Relaxed surfaces of GaAlN2 (F-43m)

Miller indices refer to the conventional cell with roughly a = 8.9 Å. A slab's termination, or an adsorbate's site, needn't be the most stable one. Unless it was free, the lattice is the bulk crystal's, which may come from another functional.

A (110) slab (16 Al, 16 Ga and 32 N atoms), relaxed in r2SCAN with the first 32 atoms held:
64
Lattice="6.271 0 0 0 8.8685 0 0 0 24.9471" pbc="T T F"
N 0 0.047 10.105
N 3.135 0 10.105
Al 1.57 1.107 10.105
Al 4.701 1.107 10.105
N 0 4.388 10.105
N 3.135 4.434 10.105
Ga 1.564 5.545 10.105
Ga 4.707 5.545 10.105
N 1.535 2.217 11.64
N 4.736 2.217 11.64
Al 0 3.327 11.676
Ga 3.135 3.323 11.677
N 1.601 6.651 11.706
N 4.67 6.651 11.706
Ga 0 7.758 11.67
Al 3.135 7.762 11.671
N 0 0 13.241
Ga 1.571 1.111 13.241
Ga 4.7 1.111 13.241
N 0 4.434 13.241
N 3.135 4.481 13.241
Al 1.565 5.541 13.241
Al 4.706 5.541 13.241
N 3.135 8.822 13.241
N 1.535 2.217 14.842
N 4.736 2.217 14.842
Al 0 3.327 14.806
Ga 3.135 3.323 14.805
N 1.601 6.651 14.776
N 4.67 6.651 14.776
Ga 0 7.758 14.812
Al 3.135 7.762 14.811
N 0 8.859 6.856
N 3.135 4.531 6.965
N 3.135 8.852 6.983
Ga 1.563 0.91 7.142
Ga 4.708 0.91 7.142
N 0 4.513 7.071
Al 1.568 5.358 7.187
Al 4.703 5.358 7.187
N 1.533 2.225 8.55
N 4.738 2.225 8.55
Al 0 3.325 8.5
Ga 3.135 3.321 8.471
N 1.6 6.686 8.494
N 4.671 6.686 8.494
Ga 0 7.768 8.478
Al 3.135 7.768 8.507
N 3.135 0.023 16.362
N 0 0.069 16.382
Al 1.57 1.099 16.409
Al 4.701 1.099 16.409
N 0 4.407 16.4
N 3.135 4.451 16.426
Ga 1.565 5.555 16.439
Ga 4.706 5.555 16.439
Al 0 3.1 17.727
Al 3.135 7.616 17.731
Ga 3.135 3.086 17.772
Ga 0 7.602 17.778
N 1.536 2.207 17.911
N 4.735 2.207 17.911
N 1.6 6.735 17.975
N 4.671 6.735 17.975

A (110) slab (16 Al, 16 Ga and 32 N atoms), relaxed in r2SCAN:
64
Lattice="6.271 0 0 0 8.8685 0 0 0 26.4886" pbc="T T F"
N 1.602 6.679 6.994
N 4.669 6.679 6.994
Ga 0 7.473 7.106
Al 3.135 7.504 7.204
N 0 0.135 8.338
Al 1.561 5.394 8.389
Al 4.71 5.394 8.389
N 3.135 0.053 8.465
N 3.135 4.479 8.526
N 0 4.486 8.633
Ga 1.562 1.056 8.755
Ga 4.708 1.056 8.755
Ga 3.135 3.416 10.033
N 1.605 6.697 10.037
N 4.666 6.697 10.037
Al 0 3.407 10.07
Ga 0 7.714 10.132
N 1.536 2.25 10.171
N 4.735 2.25 10.171
Al 3.135 7.739 10.156
Ga 1.561 5.568 11.633
Ga 4.709 5.568 11.633
N 3.135 0.038 11.667
N 0 0.08 11.651
Al 1.571 1.141 11.718
Al 4.7 1.141 11.718
N 0 4.411 11.699
N 3.135 4.459 11.681
N 1.535 2.247 13.235
N 4.736 2.247 13.235
Ga 3.135 3.354 13.246
Ga 0 7.788 13.243
Al 3.135 7.789 13.238
Al 0 3.355 13.25
N 1.601 6.682 13.253
N 4.67 6.682 13.253
N 0 0.024 14.808
N 0 4.473 14.821
N 3.135 4.515 14.837
Al 1.565 5.575 14.77
Al 4.706 5.575 14.77
N 3.135 8.846 14.789
Ga 1.574 1.134 14.856
Ga 4.697 1.134 14.856
Al 0 3.305 16.333
N 1.599 6.685 16.318
N 4.672 6.685 16.318
Ga 3.135 3.28 16.357
Al 3.135 7.841 16.418
N 1.531 2.263 16.452
N 4.74 2.263 16.452
Ga 0 7.851 16.456
Ga 1.573 5.49 17.734
Ga 4.698 5.49 17.734
N 3.135 0.052 17.855
N 0 0.045 17.963
N 0 4.488 18.024
Al 1.574 0.96 18.1
Al 4.697 0.96 18.1
N 3.135 4.569 18.15
Al 0 3.07 19.285
Ga 3.135 3.039 19.383
N 1.533 2.244 19.495
N 4.738 2.244 19.495

A (331) slab (24 Al, 24 Ga and 48 N atoms), relaxed in r2SCAN with the first 32 atoms held:
96
Lattice="6.271 0 0 3.1355 13.6672 0 0 0 25.3978" pbc="T T F"
Ga 3.135 5.032 11.039
Al 6.271 5.036 11.039
Al 4.701 11.867 11.042
Al 7.841 11.867 11.042
N 1.535 3.964 11.328
N 4.736 3.964 11.328
N 3.135 10.79 11.296
N 6.271 10.835 11.285
Al 3.135 0.722 12.061
Ga 6.271 0.718 12.063
Ga 4.707 7.555 12.059
Ga 7.835 7.555 12.059
N 6.271 6.429 12.324
N 3.135 6.474 12.313
N 4.736 13.3 12.281
N 7.806 13.3 12.281
Al 1.57 3.235 13.077
Al 4.701 3.235 13.077
Al 3.135 10.072 13.074
Ga 6.271 10.068 13.074
N 3.135 2.158 13.331
N 6.271 2.203 13.32
N 4.67 8.999 13.363
N 7.872 8.999 13.363
Ga 3.135 5.753 14.098
Al 6.271 5.757 14.096
Ga 4.7 12.591 14.093
Ga 7.842 12.591 14.093
N 1.535 4.668 14.316
N 4.736 4.668 14.316
N 6.271 11.509 14.348
N 3.135 11.464 14.359
N 6.271 0.869 7.18
Al 1.574 1.656 7.201
Al 4.697 1.656 7.201
N 4.688 7.493 7.239
N 7.854 7.493 7.239
Ga 6.271 8.444 7.172
N 3.135 0.835 7.305
Al 3.135 8.404 7.259
Ga 4.58 11.161 7.857
Ga 7.962 11.161 7.857
N 1.545 3.359 7.979
N 4.726 3.359 7.979
N 6.271 10.153 8.03
Ga 3.135 4.326 8.12
Al 6.271 4.301 8.167
N 3.135 9.911 8.303
Ga 3.135 13.6 8.892
Al 6.271 13.597 8.946
Al 4.72 6.847 8.987
Al 7.822 6.847 8.987
N 3.135 5.816 9.225
N 4.729 12.571 9.244
N 7.813 12.571 9.244
N 6.271 5.748 9.258
Ga 6.271 9.401 9.997
Ga 1.574 2.483 10.12
Ga 4.697 2.483 10.12
Al 3.135 9.334 10.091
N 3.135 1.389 10.24
N 6.271 1.435 10.187
N 4.693 8.26 10.223
N 7.849 8.26 10.223
Al 3.135 1.423 15.125
Al 4.706 8.245 15.125
Al 7.836 8.245 15.125
Ga 6.271 1.411 15.152
N 3.135 7.24 15.325
N 6.271 7.206 15.31
N 1.605 0.375 15.362
N 4.666 0.375 15.362
Ga 1.572 3.987 16.193
Ga 4.699 3.987 16.193
Al 3.135 10.812 16.166
Ga 6.271 10.803 16.198
N 4.666 9.714 16.332
N 7.876 9.714 16.332
N 3.135 2.854 16.379
N 6.271 2.899 16.401
Al 6.271 6.467 17.196
N 3.135 12.292 17.223
Al 4.696 13.248 17.242
Al 7.846 13.248 17.242
N 1.533 5.483 17.305
N 4.738 5.483 17.305
N 6.271 12.313 17.287
Ga 3.135 6.43 17.364
Al 3.135 1.897 17.978
Ga 6.271 1.879 18.046
Ga 4.69 8.78 18.021
Ga 7.852 8.78 18.021
N 6.271 7.949 18.345
N 1.603 1.096 18.352
N 4.668 1.096 18.352
N 3.135 7.987 18.529
